Relaxed structures: P63/mmc Hf(0001) on P63/mmc Ru(10-10)

8 cells of Hf(0001) on 6 of Ru(10-10), with [1-100] along [1-210]; the film is strained by +0.5% and −2.1% in the plane and +0.2% along its normal. The learned potential PET-MAD placed the film on the substrate, for up to three pairs of terminations. DFT then relaxed up to 6 Å on each side of the interface, with the rest of the substrate held and the rest of the film rigid, and the same atoms of each slab alone.

The interface (Hf40Ru60), relaxed in r2SCAN+rVV10:
100
Lattice="5.3983 0 0 0 12.8008 0 0 0 35.84" pbc="T T F"
Ru 0.001 3.196 6.907
Ru 2.7 3.196 6.907
Ru 0.001 7.463 6.907
Ru 2.7 7.463 6.907
Ru 0.001 11.73 6.907
Ru 2.7 11.73 6.907
Ru 1.352 1.063 7.569
Ru 4.051 1.063 7.569
Ru 1.352 5.33 7.569
Ru 4.051 5.33 7.569
Ru 1.352 9.597 7.569
Ru 4.051 9.597 7.569
Ru 1.349 3.199 9.093
Ru 4.048 3.199 9.093
Ru 1.349 7.466 9.093
Ru 4.048 7.466 9.093
Ru 1.349 11.732 9.093
Ru 4.048 11.732 9.093
Ru 0 1.065 9.862
Ru 2.699 1.065 9.862
Ru 0 5.331 9.862
Ru 2.699 5.331 9.862
Ru 0 9.598 9.862
Ru 2.699 9.598 9.862
Ru 2.698 3.2 11.447
Ru 5.397 3.2 11.447
Ru 2.698 7.466 11.447
Ru 5.397 7.466 11.447
Ru 2.698 11.733 11.447
Ru 5.397 11.733 11.447
Ru 1.351 1.066 12.223
Ru 4.049 1.066 12.218
Ru 1.348 5.336 12.228
Ru 4.048 5.336 12.229
Ru 1.348 9.597 12.228
Ru 4.048 9.596 12.229
Ru 1.339 3.205 13.789
Ru 4.059 3.206 13.788
Ru 1.35 7.466 13.8
Ru 4.04 7.466 13.807
Ru 1.339 11.727 13.789
Ru 4.059 11.726 13.789
Ru 0 1.065 14.529
Ru 2.705 1.066 14.494
Ru 5.395 5.33 14.536
Ru 2.692 5.352 14.542
Ru 2.692 9.58 14.543
Ru 5.395 9.603 14.536
Ru 2.703 3.197 16.006
Ru 0 7.466 16.023
Ru 2.704 11.735 16.006
Ru 5.39 3.191 16.13
Ru 5.39 11.742 16.133
Ru 2.682 7.466 16.256
Ru 1.385 1.066 16.858
Ru 4.035 1.066 16.901
Ru 1.341 5.286 16.912
Ru 4.04 5.31 16.916
Ru 1.341 9.645 16.912
Ru 4.04 9.621 16.916
Hf 2.645 2.796 18.616
Hf 5.35 7.463 18.638
Hf 2.645 12.129 18.615
Hf 5.369 4.273 18.961
Hf 5.369 10.65 18.964
Hf 0.034 1.061 19.058
Hf 2.674 5.92 19.07
Hf 2.674 9.005 19.069
Hf 3.487 1.062 21.424
Hf 0.905 2.706 21.435
Hf 0.905 12.219 21.436
Hf 3.554 4.198 21.461
Hf 0.816 5.907 21.456
Hf 3.617 7.463 21.462
Hf 0.817 9.016 21.456
Hf 3.553 10.726 21.461
Hf 5.392 1.062 23.951
Hf 2.693 2.662 23.951
Hf 5.392 4.262 23.951
Hf 2.693 5.862 23.951
Hf 5.392 7.462 23.951
Hf 2.693 9.062 23.951
Hf 5.392 10.662 23.951
Hf 2.693 12.263 23.951
Hf 3.549 1.056 26.515
Hf 0.85 2.656 26.515
Hf 3.549 4.257 26.515
Hf 0.85 5.857 26.515
Hf 3.549 7.457 26.515
Hf 0.85 9.057 26.515
Hf 3.549 10.657 26.515
Hf 0.85 12.257 26.515
Hf 5.384 1.057 28.946
Hf 2.685 2.657 28.946
Hf 5.384 4.257 28.946
Hf 2.685 5.857 28.946
Hf 5.384 7.457 28.946
Hf 2.685 9.057 28.946
Hf 5.384 10.658 28.946
Hf 2.685 12.258 28.946

The strained slab of P63/mmc Hf(0001) alone (Hf40), relaxed in r2SCAN+rVV10:
40
Lattice="5.3983 0 0 0 12.8008 0 0 0 23.04" pbc="T T F"
Hf 5.356 1.061 6.571
Hf 2.657 2.662 6.571
Hf 5.356 4.261 6.57
Hf 2.658 5.862 6.571
Hf 5.356 7.462 6.57
Hf 2.658 9.062 6.571
Hf 5.356 10.662 6.571
Hf 2.657 12.262 6.571
Hf 3.524 1.061 8.936
Hf 0.825 2.662 8.937
Hf 3.524 4.261 8.936
Hf 0.825 5.862 8.936
Hf 3.525 7.462 8.937
Hf 0.825 9.062 8.936
Hf 3.524 10.662 8.936
Hf 0.825 12.262 8.937
Hf 5.377 1.062 11.521
Hf 2.678 2.663 11.521
Hf 5.377 4.263 11.521
Hf 2.678 5.863 11.521
Hf 5.377 7.463 11.521
Hf 2.678 9.063 11.521
Hf 5.377 10.663 11.521
Hf 2.678 12.263 11.521
Hf 3.534 1.057 14.085
Hf 0.835 2.657 14.085
Hf 3.534 4.257 14.085
Hf 0.835 5.857 14.085
Hf 3.534 7.457 14.085
Hf 0.835 9.057 14.085
Hf 3.534 10.658 14.085
Hf 0.835 12.258 14.085
Hf 5.369 1.057 16.515
Hf 2.67 2.658 16.515
Hf 5.369 4.258 16.515
Hf 2.67 5.858 16.515
Hf 5.369 7.458 16.515
Hf 2.67 9.058 16.515
Hf 5.369 10.658 16.515
Hf 2.67 12.258 16.515
